Relaxed structures from a DFT study of the aqueous cleavage of the Sc-O bond of Sc(OH)2(H2O)-OSc(OH)2(H2O) (a cluster model of Sc2O3) by F⁻; 3 further explicit waters

They can include metastable forms and fragments. Learned potentials proposed many of the starting structures.

The reactants' complex (1 F, 14 H, 10 O and 2 Sc atoms, charge -1, singlet), relaxed in B3LYP-D4 in a continuum of water:
27
pbc="F F F"
O 2.218 1.543 1.159
Sc 0.627 2.527 0.478
O 0.452 4.415 0.929
O 0.554 2.15 -1.476
O -0.909 1.406 1.222
Sc -1.252 -0.633 0.746
O 1.01 -0.815 0.719
O -3.238 -0.497 0.622
O -1.032 -0.001 -1.415
F -0.257 -2.211 -2.575
O -1.277 -1.436 2.572
O -1.134 -2.646 -0.238
O 2.087 -1.737 -1.605
H 2.589 1.691 2.041
H 0.802 4.945 1.657
H -0.781 -2.602 -1.184
H 0.333 2.81 -2.148
H 1.541 -0.008 0.965
H -3.681 -0.096 -0.137
H -0.431 0.786 -1.549
H -0.705 -0.736 -1.997
H -0.465 -1.698 3.025
H 1.225 -1.977 -2.052
H -0.599 -3.306 0.227
H -1.666 1.86 1.619
H 2.563 -2.573 -1.496
H 1.428 -1.163 -0.111

An intermediate (1 F, 14 H, 10 O and 2 Sc atoms, charge -1, singlet), relaxed in B3LYP-D4 in a continuum of water:
27
pbc="F F F"
O 0.051 -2.153 -1.005
Sc -1.512 -1.065 -0.308
O -3.353 -1.74 -0.693
O -1.41 -1.641 1.642
O -0.874 0.839 0.236
Sc 0.955 1.813 -0.397
O 0.194 1.753 -2.307
O 1.742 1.246 1.66
O -1.594 -0.064 -2.315
F 2.738 2.525 -0.864
O 0.32 3.595 0.287
O 1.856 -0.255 -0.813
O 1.002 -1.148 2.559
H 0.333 -2.922 -0.489
H -3.842 -2.255 -0.036
H 2.545 -0.535 -0.193
H -1.786 -2.478 1.947
H 0.818 1.699 -3.045
H 1.458 0.351 2.011
H -1.54 -0.619 -3.106
H -0.867 0.661 -2.403
H -0.587 3.681 0.613
H 1.547 1.885 2.362
H 1.217 -1.035 -0.889
H -1.074 1.051 1.159
H 1.587 -1.814 2.168
H 0.077 -1.376 2.219

The products' complex (1 F, 14 H, 10 O and 2 Sc atoms, charge -1, singlet), relaxed in B3LYP-D4 in a continuum of water:
27
pbc="F F F"
O -0.037 -1.97 -0.944
Sc -1.624 -1.066 -0.002
O -3.377 -1.917 -0.349
O -0.989 -1.872 1.768
O -1.815 0.791 0.882
Sc 1.413 1.661 -0.658
O 3.301 2.197 -0.737
O 0.606 1.486 1.365
O -1.747 0.055 -1.971
F 0.484 3.378 -0.715
O 0.617 1.064 -2.423
O 1.968 -0.468 -0.339
O 1.406 -0.943 2.334
H -0.087 -2.062 -1.906
H -3.825 -2.478 0.3
H 1.208 -1.087 -0.636
H -1.539 -1.698 2.546
H 3.572 3.122 -0.819
H 0.959 0.714 1.869
H -0.848 0.479 -2.19
H -2.402 0.767 -2.03
H 1.084 0.377 -2.921
H -0.392 1.267 1.239
H 2.08 -0.695 0.608
H -2.218 1.486 0.342
H 0.496 -1.36 2.181
H 1.706 -1.227 3.209

An intermediate (1 F, 14 H, 10 O and 2 Sc atoms, charge -1, singlet), relaxed in B3LYP-D4 in a continuum of water:
27
pbc="F F F"
O 0.518 -2.464 0.477
Sc -1.355 -1.723 0.156
O -2.2 -3.34 -0.637
O -2.566 -1.5 1.732
O -0.277 0.21 1.055
Sc 1.631 1.327 0.092
O 0.764 0.532 -1.797
O 0.356 2.915 -0.071
O -1.573 -0.415 -1.4
F 2.255 1.62 1.927
O 3.247 2.035 -0.815
O 2.402 -0.772 0.225
O -1.895 2.289 1.037
H 0.729 -3.378 0.244
H -1.864 -3.802 -1.417
H 1.682 -1.5 0.336
H -3.274 -2.14 1.889
H 1.283 -0.166 -2.223
H 0.701 3.819 -0.073
H -2.032 -0.713 -2.197
H -0.189 0.154 -1.702
H 3.279 2.151 -1.775
H -0.031 0.001 1.971
H 3.061 -0.93 0.917
H -0.985 0.923 1.13
H -1.093 2.689 0.565
H -2.574 2.178 0.354

A reactant or product on its own (8 H, 7 O and 2 Sc atoms, singlet), relaxed in B3LYP-D4 in a continuum of water:
17
pbc="F F F"
O -1.717 0.065 -2.332
Sc -1.413 0.875 -0.599
O -2.883 1.906 0.095
O 0.38 2.009 -0.676
O -0.789 -0.572 0.709
Sc 1.168 -1.219 0.883
O 1.619 -1.503 2.767
O 1.475 -2.84 -0.157
O 2.131 0.388 0.133
H -2.37 0.312 -3
H -3.72 2.187 -0.3
H 0.44 2.872 -0.238
H 1.185 1.424 -0.358
H 1.774 -2.362 3.184
H 1.221 -3.002 -1.076
H -1.407 -0.846 1.405
H 2.907 0.306 -0.44
